Relaxed surfaces of ZrAl2Si (I4/mmm)

Miller indices refer to the conventional cell with roughly a = 3.8 Å, c = 9.0 Å. A slab's termination, or an adsorbate's site, needn't be the most stable one. Unless it was free, the lattice is the bulk crystal's, which may come from another functional.

A (112) slab (8 Al, 4 Si and 4 Zr atoms), relaxed in r2SCAN:
16
Lattice="5.2739 0 0 0 5.4304 0 0 0 21.9831" pbc="T T F"
Si 4.96 2.715 7.176
Zr 5.157 0 7.517
Al 2.584 1.344 7.495
Al 2.584 4.087 7.495
Si 3.739 0 9.748
Al 1.194 1.363 9.806
Zr 3.842 2.715 9.831
Al 1.194 4.068 9.806
Zr 2.512 0 12.152
Al 5.16 1.353 12.177
Si 2.615 2.715 12.235
Al 5.16 4.078 12.177
Al 3.771 1.372 14.488
Zr 1.197 2.715 14.466
Al 3.771 4.059 14.488
Si 1.395 0 14.807

A (112) slab with Cl added as an adsorbate (16 Al, 1 Cl, 8 Si and 8 Zr atoms), relaxed in r2SCAN with the first 16 atoms held:
33
Lattice="5.2739 5.4304 0 -5.2739 5.4304 0 0 0 21.9831" pbc="T T F"
Si -0.314 2.715 5.926
Si -0.314 8.146 5.926
Al -2.69 4.087 6.245
Al 2.584 4.087 6.245
Al -2.69 6.774 6.245
Al 2.584 6.774 6.245
Zr -0.117 5.43 6.267
Zr 5.157 5.43 6.267
Si -1.535 5.43 8.498
Si 3.739 5.43 8.498
Al 1.194 1.363 8.556
Zr -1.432 2.715 8.581
Al 1.194 4.068 8.556
Al 1.194 6.793 8.556
Zr -1.432 8.146 8.581
Al 1.194 9.498 8.556
Al -0.138 6.827 10.845
Al -0.125 1.331 10.888
Al -0.147 4.005 10.866
Zr -2.78 5.423 10.906
Al -0.128 9.498 10.916
Si 2.561 2.705 10.974
Zr 2.498 5.417 10.98
Si 2.603 8.137 10.962
Si 0.469 5.44 13.027
Zr 1.143 8.163 13.138
Zr 1.182 2.713 13.249
Al 3.849 6.829 13.185
Al -1.595 6.865 13.228
Al -1.638 4.016 13.305
Al 3.876 4.114 13.357
Si -3.957 5.435 13.562
Cl 2.409 3.982 15.236

A (112) slab with Cl added as an adsorbate (16 Al, 1 Cl, 8 Si and 8 Zr atoms), relaxed in r2SCAN with the first 16 atoms held:
33
Lattice="5.2739 5.4304 0 -5.2739 5.4304 0 0 0 21.9831" pbc="T T F"
Si -0.314 2.715 5.926
Si -0.314 8.146 5.926
Al -2.69 4.087 6.245
Al 2.584 4.087 6.245
Al -2.69 6.774 6.245
Al 2.584 6.774 6.245
Zr -0.117 5.43 6.267
Zr 5.157 5.43 6.267
Si -1.535 5.43 8.498
Si 3.739 5.43 8.498
Al 1.194 1.363 8.556
Zr -1.432 2.715 8.581
Al 1.194 4.068 8.556
Al 1.194 6.793 8.556
Zr -1.432 8.146 8.581
Al 1.194 9.498 8.556
Al -0.141 1.384 10.879
Al -0.111 4.067 10.931
Zr 2.499 5.422 10.889
Al -0.115 6.773 10.869
Al -0.152 9.447 10.871
Si 2.575 2.715 11.002
Zr -2.783 5.433 10.989
Si 2.623 8.136 10.973
Si -4.771 5.358 13.081
Al -1.473 4.018 13.227
Al -1.369 6.749 13.177
Zr 1.158 8.089 13.152
Al 3.659 3.973 13.275
Al 3.648 6.805 13.281
Zr 1.164 2.679 13.381
Si 1.386 5.411 13.553
Cl 1.289 2.03 15.712

A (112) slab (16 Al, 8 Si and 8 Zr atoms), relaxed in r2SCAN with the first 16 atoms held:
32
Lattice="5.2739 5.4304 0 -5.2739 5.4304 0 0 0 21.9831" pbc="T T F"
Si -0.314 2.715 5.926
Si -0.314 8.146 5.926
Al -2.69 4.087 6.245
Al 2.584 4.087 6.245
Al -2.69 6.774 6.245
Al 2.584 6.774 6.245
Zr -0.117 5.43 6.267
Zr 5.157 5.43 6.267
Si -1.535 5.43 8.498
Si 3.739 5.43 8.498
Al 1.194 1.363 8.556
Zr -1.432 2.715 8.581
Al 1.194 4.068 8.556
Al 1.194 6.793 8.556
Zr -1.432 8.146 8.581
Al 1.194 9.498 8.556
Al -0.123 1.353 10.921
Al -0.123 4.075 10.92
Zr -2.771 5.429 10.899
Zr 2.504 5.429 10.899
Al -0.123 6.783 10.92
Al -0.123 9.506 10.921
Si 2.612 2.714 10.98
Si 2.61 8.144 10.979
Zr 1.181 2.713 13.208
Al -1.519 4.059 13.229
Al 3.754 4.058 13.231
Al -1.519 6.799 13.23
Al 3.754 6.8 13.23
Zr 1.181 8.143 13.208
Si -3.921 5.428 13.542
Si 1.347 5.428 13.542
